Relaxed structures from a DFT study of Sb on Si's site at the 90° Shockley partial in Si (Fd-3m)

They can include metastable forms and reference structures, such as a clean host or a free molecule. Learned potentials proposed many of the starting structures, and made any amorphous part.

The defect in the dipole's cell (SbSi575, charge -1), relaxed in r2SCAN:
576
Lattice="18.8602 -18.9094 0.0129 21.0645 18.9094 -0.0214 0 0 15.3992" pbc="T T T"
Si 19.642 -16.15 0.018
Si 21.83 -15.348 0.019
Si 15.069 -12.992 0.015
Si 21.735 -12.992 0.013
Si 17.29 -12.202 0.017
Si 23.92 -12.165 0.012
Si 10.551 -9.859 0.018
Si 17.254 -9.838 0.013
Si 23.887 -9.824 0.008
Si 19.479 -9.054 0.011
Si 19.505 -6.696 0.011
Si 26.098 -6.711 0.001
Si 28.312 -5.958 0.023
Si 8.264 -5.88 0.01
Si 15.064 -5.898 0.006
Si 21.729 -5.904 0.008
Si 28.308 -3.617 0.029
Si 15.166 -3.535 0.005
Si 21.831 -3.548 0.009
Si 3.682 -2.756 0.019
Si 17.433 -2.759 0.005
Si 24.061 -2.751 0
Si 17.746 -0.414 0.013
Si 1.087 0.397 0.029
Si 19.978 0.397 -0.005
Si 20.277 2.743 0.007
Si 34.011 2.72 0.016
Si 7.345 2.792 0.001
Si 13.757 2.889 0.017
Si 29.321 3.442 0.044
Si 22.522 3.546 0.007
Si 15.968 3.596 0.007
Si 36.225 3.553 0.005
Si 29.367 5.84 0.021
Si 16.026 5.932 0.009
Si 22.632 5.903 0.005
Si 18.238 6.703 0.003
Si 24.872 6.684 0.008
Si 31.61 6.652 0.001
Si 24.902 9.049 0.004
Si 11.642 9.06 -0.01
Si 18.255 9.05 0.004
Si 13.851 9.818 0.024
Si 20.462 9.846 -0.001
Si 27.134 9.836 0.014
Si 20.425 12.202 -0.005
Si 27.109 12.21 0.001
Si 16.021 12.931 -0.014
Si 22.634 12.994 -0.005
Si 22.538 15.353 -0.008
Si 18.105 16.132 -0.014
Si 30.551 -3.038 0.136
Si 3.353 -0.397 0.08
Si 7.636 0.429 0.071
Si 13.825 12.152 0.054
Si 13.359 0.606 0.262
Sb 31.079 -0.575 0.648
Si 11.145 0.615 1.255
Si 33.488 -0.613 1.715
Si 11.723 -3.426 1.806
Si 10.588 2.866 1.759
Si 16.323 -16.143 1.943
Si 18.526 -15.344 1.944
Si 18.42 -12.988 1.939
Si 25.025 -12.959 1.923
Si 13.897 -12.248 1.94
Si 20.628 -12.199 1.937
Si 13.891 -9.857 1.93
Si 20.588 -9.844 1.934
Si 27.182 -9.82 1.907
Si 16.127 -9.061 1.939
Si 29.402 -9.098 1.927
Si 9.432 -9.036 1.944
Si 22.796 -9.044 1.935
Si 29.39 -6.777 1.937
Si 16.16 -6.688 1.941
Si 22.815 -6.694 1.933
Si 9.438 -6.635 1.93
Si 18.402 -5.909 1.937
Si 25.029 -5.911 1.928
Si 11.686 -5.823 1.869
Si 25.107 -3.559 1.93
Si 4.837 -3.532 1.948
Si 18.508 -3.549 1.94
Si 33.754 -2.924 1.93
Si 20.751 -2.752 1.93
Si 14.056 -2.704 1.909
Si 21.044 -0.403 1.913
Si 27.541 -0.424 1.902
Si 23.305 0.395 1.865
Si 37.713 0.406 1.912
Si 16.984 2.748 1.937
Si 23.631 2.739 1.921
Si 4.079 2.761 1.934
Si 32.734 3.399 1.939
Si 19.209 3.541 1.934
Si 25.916 3.499 1.919
Si 6.231 3.608 1.905
Si 12.724 3.725 1.921
Si 32.722 5.814 1.924
Si 19.311 5.896 1.929
Si 25.997 5.873 1.922
Si 12.742 6.033 1.93
Si 14.959 6.732 1.934
Si 21.534 6.696 1.928
Si 8.344 6.767 1.862
Si 28.271 9.035 1.937
Si 14.958 9.06 1.945
Si 21.564 9.055 1.926
Si 17.158 9.841 1.929
Si 23.788 9.847 1.926
Si 17.119 12.185 1.927
Si 23.76 12.212 1.923
Si 19.311 12.985 1.921
Si 25.983 13.011 1.926
Si 19.211 15.336 1.913
Si 21.397 16.142 1.915
Si 21.085 18.502 1.924
Si 31.592 -6.031 2.026
Si 27.324 -2.786 1.966
Si 7.062 -2.704 1.956
Si 14.541 -0.379 2.007
Si 4.484 0.415 2
Si 16.756 0.396 1.961
Si 28.252 6.64 1.96
Si 31.572 -3.705 2.109
Si 6.797 -0.338 2.107
Si 30.373 2.707 2.051
Si 29.652 0.468 2.476
Si 11.245 -0.344 3.462
Si 34.292 0.363 3.732
Si 9.476 3.682 3.694
Si 26.083 -9.068 3.839
Si 12.775 -9.025 3.847
Si 12.793 -6.63 3.824
Si 10.664 -2.648 3.753
Si 24.26 -0.41 3.833
Si 36.591 -0.418 3.794
Si 1.105 0.405 3.846
Si 26.464 0.382 3.8
Si 33.989 2.723 3.839
Si 13.7 2.778 3.827
Si 22.533 3.541 3.845
Si 36.215 3.54 3.838
Si 22.641 5.902 3.848
Si 9.453 6.007 3.764
Si 24.884 6.688 3.844
Si 18.245 9.033 3.85
Si 24.918 9.062 3.845
Si 20.417 12.192 3.847
Si 27.151 12.255 3.846
Si 22.624 12.985 3.845
Si 22.521 15.341 3.84
Si 18.108 16.14 3.839
Si 19.649 -16.146 3.869
Si 21.835 -15.341 3.87
Si 15.063 -13.005 3.86
Si 21.733 -12.991 3.862
Si 17.286 -12.212 3.862
Si 23.926 -12.193 3.857
Si 10.551 -9.862 3.864
Si 23.883 -9.85 3.855
Si 17.255 -9.849 3.859
Si 19.478 -9.063 3.858
Si 19.505 -6.705 3.857
Si 26.077 -6.74 3.851
Si 28.294 -6.038 3.856
Si 15.049 -5.871 3.863
Si 21.726 -5.908 3.856
Si 8.326 -5.801 3.863
Si 28.307 -3.729 3.868
Si 21.824 -3.556 3.852
Si 34.819 -3.625 3.889
Si 15.125 -3.498 3.869
Si 8.316 -3.387 3.853
Si 3.657 -2.765 3.863
Si 24.044 -2.76 3.851
Si 17.412 -2.747 3.865
Si 3.338 -0.405 3.869
Si 17.73 -0.402 3.921
Si 13.443 0.421 3.899
Si 19.993 0.394 3.872
Si 20.288 2.742 3.855
Si 26.985 2.705 3.88
Si 7.301 2.893 3.856
Si 15.918 3.547 3.857
Si 16.005 5.899 3.858
Si 29.358 5.854 3.922
Si 31.609 6.649 3.858
Si 18.22 6.682 3.852
Si 11.647 6.768 3.852
Si 11.638 9.088 3.859
Si 13.859 9.804 3.879
Si 20.452 9.836 3.851
Si 27.154 9.865 3.854
Si 13.842 12.126 3.916
Si 16.021 12.943 3.865
Si 30.44 -2.859 4.027
Si 29.307 3.464 4
Si 7.711 0.603 4.123
Si 29.869 -0.617 4.59
Si 9.916 0.606 5.122
Si 27.649 -0.611 5.542
Si 10.454 2.85 5.626
Si 11.714 -3.434 5.738
Si 33.407 -0.437 5.728
Si 37.71 0.399 5.714
Si 8.358 6.748 5.714
Si 21.112 18.509 5.746
Si 16.301 -16.152 5.789
Si 18.51 -15.355 5.793
Si 18.411 -12.997 5.79
Si 25.024 -12.944 5.796
Si 13.936 -12.204 5.785
Si 20.62 -12.208 5.789
Si 20.579 -9.853 5.786
Si 13.909 -9.83 5.771
Si 27.19 -9.828 5.76
Si 16.142 -9.051 5.782
Si 22.787 -9.06 5.78
Si 29.397 -9.066 5.794
Si 9.431 -9.04 5.79
Si 16.17 -6.686 5.778
Si 22.8 -6.714 5.782
Si 29.387 -6.743 5.802
Si 9.438 -6.642 5.785
Si 31.593 -6.003 5.841
Si 18.41 -5.911 5.781
Si 25.01 -5.942 5.776
Si 11.681 -5.83 5.762
Si 18.517 -3.555 5.78
Si 25.06 -3.608 5.78
Si 4.822 -3.549 5.779
Si 27.269 -2.897 5.773
Si 20.759 -2.754 5.779
Si 33.696 -2.799 5.784
Si 7.032 -2.707 5.77
Si 14.019 -2.698 5.818
Si 21.052 -0.409 5.793
Si 4.324 0.409 5.82
Si 16.598 0.402 5.845
Si 23.276 0.408 5.778
Si 16.973 2.742 5.784
Si 4.083 2.773 5.782
Si 23.607 2.751 5.781
Si 19.206 3.535 5.776
Si 25.872 3.538 5.781
Si 32.852 3.517 5.794
Si 6.241 3.631 5.8
Si 12.67 3.578 5.754
Si 12.711 5.923 5.762
Si 19.31 5.893 5.776
Si 25.981 5.901 5.78
Si 32.781 5.89 5.778
Si 14.926 6.685 5.784
Si 21.535 6.687 5.773
Si 28.228 6.684 5.815
Si 14.942 9.025 5.8
Si 21.564 9.047 5.773
Si 28.262 9.063 5.789
Si 17.15 9.808 5.777
Si 23.788 9.836 5.771
Si 17.124 12.15 5.775
Si 23.756 12.2 5.767
Si 19.308 12.983 5.771
Si 25.976 12.997 5.769
Si 19.217 15.34 5.767
Si 21.405 16.145 5.767
Si 31.567 -3.677 5.893
Si 6.533 -0.373 5.882
Si 14.277 -0.339 5.945
Si 30.628 2.692 5.893
Si 31.226 0.385 6.187
Si 9.821 -0.371 7.309
Si 26.734 0.344 7.545
Si 10.415 -2.679 7.596
Si 24.425 -0.411 7.641
Si 34.514 0.372 7.609
Si 9.472 3.674 7.586
Si 9.445 5.997 7.64
Si 19.645 -16.149 7.718
Si 21.833 -15.346 7.719
Si 15.068 -12.994 7.715
Si 21.738 -12.99 7.713
Si 17.289 -12.203 7.716
Si 23.923 -12.16 7.712
Si 10.549 -9.858 7.717
Si 17.254 -9.839 7.712
Si 23.892 -9.819 7.708
Si 19.478 -9.055 7.711
Si 12.781 -9.049 7.698
Si 26.1 -9.037 7.685
Si 12.812 -6.667 7.675
Si 19.505 -6.696 7.711
Si 26.113 -6.697 7.7
Si 8.264 -5.879 7.709
Si 15.063 -5.898 7.705
Si 21.728 -5.904 7.708
Si 28.327 -5.93 7.722
Si 28.365 -3.584 7.73
Si 34.805 -3.638 7.684
Si 8.191 -3.506 7.697
Si 15.165 -3.535 7.705
Si 21.828 -3.547 7.708
Si 3.683 -2.757 7.719
Si 17.432 -2.759 7.705
Si 24.057 -2.751 7.7
Si 17.743 -0.414 7.714
Si 36.724 -0.413 7.663
Si 1.093 0.398 7.73
Si 19.974 0.398 7.696
Si 20.275 2.744 7.706
Si 27.02 2.701 7.666
Si 34.013 2.709 7.716
Si 7.345 2.791 7.7
Si 13.757 2.888 7.716
Si 29.322 3.446 7.745
Si 22.519 3.547 7.705
Si 15.969 3.594 7.706
Si 36.223 3.551 7.706
Si 29.363 5.842 7.722
Si 16.028 5.93 7.708
Si 22.63 5.904 7.704
Si 11.651 6.736 7.681
Si 18.238 6.702 7.703
Si 24.87 6.685 7.706
Si 31.606 6.653 7.701
Si 18.256 9.049 7.705
Si 11.643 9.059 7.689
Si 24.901 9.05 7.703
Si 13.85 9.819 7.722
Si 20.463 9.845 7.698
Si 27.132 9.841 7.714
Si 20.426 12.2 7.696
Si 27.108 12.213 7.701
Si 16.019 12.936 7.688
Si 22.635 12.994 7.694
Si 22.539 15.352 7.692
Si 18.102 16.131 7.688
Si 3.356 -0.397 7.78
Si 7.636 0.429 7.771
Si 13.824 12.153 7.752
Si 30.581 -2.851 7.85
Si 13.359 0.606 7.961
Si 31.127 -0.608 8.361
Si 11.145 0.614 8.954
Si 33.332 -0.607 9.364
Si 11.723 -3.426 9.505
Si 10.588 2.866 9.458
Si 16.326 -16.145 9.64
Si 18.527 -15.344 9.643
Si 18.421 -12.988 9.638
Si 25.025 -12.959 9.622
Si 13.894 -12.251 9.637
Si 20.629 -12.198 9.636
Si 13.889 -9.86 9.629
Si 20.59 -9.843 9.633
Si 27.182 -9.82 9.606
Si 16.126 -9.062 9.639
Si 29.402 -9.098 9.624
Si 9.431 -9.035 9.642
Si 22.797 -9.042 9.634
Si 29.391 -6.778 9.63
Si 16.159 -6.689 9.641
Si 22.818 -6.692 9.631
Si 9.438 -6.634 9.63
Si 18.402 -5.909 9.637
Si 25.032 -5.908 9.624
Si 11.685 -5.823 9.569
Si 25.113 -3.556 9.625
Si 4.838 -3.532 9.649
Si 18.507 -3.548 9.64
Si 33.74 -2.898 9.625
Si 20.75 -2.751 9.63
Si 14.056 -2.704 9.609
Si 21.042 -0.402 9.615
Si 27.576 -0.424 9.579
Si 23.303 0.397 9.567
Si 37.719 0.404 9.607
Si 16.984 2.748 9.637
Si 23.627 2.741 9.619
Si 4.08 2.761 9.633
Si 32.726 3.393 9.629
Si 19.209 3.541 9.634
Si 25.913 3.5 9.615
Si 6.232 3.609 9.605
Si 12.724 3.725 9.621
Si 32.719 5.808 9.62
Si 19.311 5.895 9.629
Si 25.994 5.874 9.621
Si 12.742 6.032 9.629
Si 14.96 6.73 9.632
Si 21.533 6.696 9.628
Si 8.344 6.767 9.561
Si 28.269 9.039 9.636
Si 14.959 9.057 9.64
Si 21.564 9.055 9.627
Si 17.158 9.841 9.628
Si 23.787 9.847 9.626
Si 17.119 12.185 9.625
Si 23.761 12.212 9.623
Si 19.311 12.984 9.621
Si 25.983 13.012 9.627
Si 19.211 15.335 9.612
Si 21.397 16.142 9.614
Si 21.089 18.501 9.622
Si 31.586 -6.019 9.713
Si 27.329 -2.782 9.652
Si 7.062 -2.704 9.656
Si 14.54 -0.379 9.708
Si 4.486 0.415 9.7
Si 16.755 0.396 9.662
Si 30.376 2.657 9.726
Si 28.248 6.646 9.656
Si 31.567 -3.695 9.773
Si 6.799 -0.338 9.807
Si 29.771 0.354 9.985
Si 11.244 -0.343 11.162
Si 34.278 0.346 11.359
Si 9.476 3.682 11.393
Si 26.082 -9.07 11.538
Si 12.775 -9.027 11.546
Si 26.076 -6.742 11.548
Si 12.792 -6.631 11.523
Si 28.293 -6.043 11.549
Si 24.049 -2.756 11.545
Si 10.663 -2.648 11.453
Si 24.28 -0.405 11.526
Si 36.582 -0.418 11.476
Si 1.108 0.406 11.543
Si 26.494 0.381 11.48
Si 33.988 2.711 11.523
Si 13.699 2.778 11.527
Si 22.533 3.541 11.546
Si 36.212 3.536 11.533
Si 22.64 5.903 11.549
Si 9.453 6.006 11.463
Si 24.883 6.688 11.544
Si 18.245 9.032 11.549
Si 24.918 9.062 11.546
Si 20.417 12.191 11.546
Si 27.151 12.256 11.547
Si 22.624 12.984 11.545
Si 22.521 15.341 11.539
Si 18.107 16.142 11.535
Si 19.649 -16.146 11.568
Si 21.835 -15.341 11.57
Si 15.063 -13.008 11.556
Si 21.733 -12.991 11.562
Si 17.286 -12.213 11.56
Si 23.926 -12.194 11.557
Si 10.549 -9.863 11.562
Si 23.883 -9.851 11.554
Si 17.255 -9.85 11.558
Si 19.479 -9.062 11.557
Si 19.507 -6.704 11.556
Si 15.049 -5.872 11.563
Si 21.728 -5.905 11.554
Si 8.325 -5.801 11.564
Si 28.306 -3.735 11.554
Si 21.827 -3.552 11.551
Si 34.814 -3.616 11.573
Si 15.125 -3.498 11.57
Si 8.316 -3.387 11.554
Si 3.657 -2.765 11.563
Si 17.413 -2.747 11.566
Si 3.34 -0.405 11.569
Si 17.73 -0.402 11.623
Si 13.442 0.421 11.6
Si 19.995 0.393 11.574
Si 20.287 2.742 11.556
Si 26.983 2.706 11.576
Si 7.301 2.893 11.556
Si 15.918 3.547 11.557
Si 29.357 5.846 11.608
Si 16.004 5.899 11.558
Si 31.608 6.646 11.552
Si 18.22 6.682 11.552
Si 11.647 6.768 11.55
Si 11.637 9.088 11.556
Si 13.859 9.803 11.573
Si 20.452 9.835 11.551
Si 27.154 9.865 11.555
Si 13.842 12.124 11.597
Si 16.018 12.949 11.559
Si 30.445 -2.881 11.699
Si 29.307 3.453 11.66
Si 7.711 0.603 11.823
Si 29.868 -0.633 12.167
Si 9.916 0.607 12.823
Si 27.68 -0.606 13.225
Si 10.454 2.851 13.326
Si 11.714 -3.435 13.438
Si 33.447 -0.432 13.389
Si 37.707 0.399 13.397
Si 8.358 6.746 13.413
Si 21.11 18.509 13.44
Si 16.299 -16.152 13.485
Si 18.509 -15.355 13.492
Si 18.411 -12.997 13.489
Si 25.023 -12.945 13.495
Si 13.94 -12.201 13.482
Si 20.62 -12.207 13.488
Si 20.579 -9.852 13.485
Si 13.91 -9.828 13.47
Si 27.188 -9.83 13.458
Si 22.787 -9.059 13.479
Si 29.396 -9.07 13.492
Si 9.432 -9.042 13.489
Si 16.144 -9.049 13.481
Si 16.172 -6.685 13.478
Si 22.801 -6.712 13.481
Si 29.383 -6.747 13.497
Si 9.437 -6.643 13.485
Si 31.597 -6.026 13.53
Si 18.412 -5.91 13.481
Si 25.011 -5.941 13.473
Si 11.681 -5.831 13.462
Si 18.52 -3.554 13.48
Si 25.062 -3.603 13.475
Si 4.822 -3.55 13.479
Si 27.273 -2.891 13.455
Si 20.763 -2.754 13.479
Si 33.698 -2.801 13.479
Si 7.032 -2.707 13.47
Si 14.018 -2.698 13.518
Si 21.062 -0.408 13.492
Si 4.323 0.409 13.521
Si 16.597 0.403 13.545
Si 23.292 0.406 13.474
Si 16.972 2.743 13.484
Si 4.083 2.773 13.482
Si 23.609 2.752 13.481
Si 19.206 3.535 13.477
Si 25.874 3.537 13.479
Si 32.862 3.525 13.48
Si 6.24 3.63 13.499
Si 12.67 3.579 13.454
Si 12.71 5.925 13.461
Si 19.309 5.893 13.476
Si 25.981 5.899 13.48
Si 32.785 5.897 13.474
Si 14.925 6.688 13.483
Si 21.535 6.687 13.474
Si 28.231 6.675 13.509
Si 14.941 9.028 13.497
Si 21.564 9.047 13.473
Si 28.264 9.057 13.487
Si 17.15 9.809 13.475
Si 23.788 9.835 13.472
Si 17.123 12.151 13.469
Si 23.755 12.2 13.468
Si 19.308 12.984 13.47
Si 25.976 12.996 13.47
Si 19.217 15.341 13.462
Si 21.405 16.145 13.465
Si 31.577 -3.705 13.553
Si 6.533 -0.373 13.583
Si 14.277 -0.339 13.646
Si 30.624 2.736 13.561
Si 31.262 0.442 13.659
Si 9.821 -0.372 15.009
Si 26.754 0.344 15.24
Si 10.414 -2.68 15.295
Si 24.438 -0.414 15.341
Si 34.532 0.388 15.286
Si 9.472 3.675 15.286
Si 9.445 5.998 15.34
Si 12.782 -9.049 15.397
Si 26.094 -9.048 15.384
Si 12.812 -6.667 15.375
Si 34.81 -3.642 15.376
Si 8.191 -3.507 15.397
Si 36.738 -0.41 15.354
Si 27.021 2.701 15.366
Si 11.651 6.737 15.382
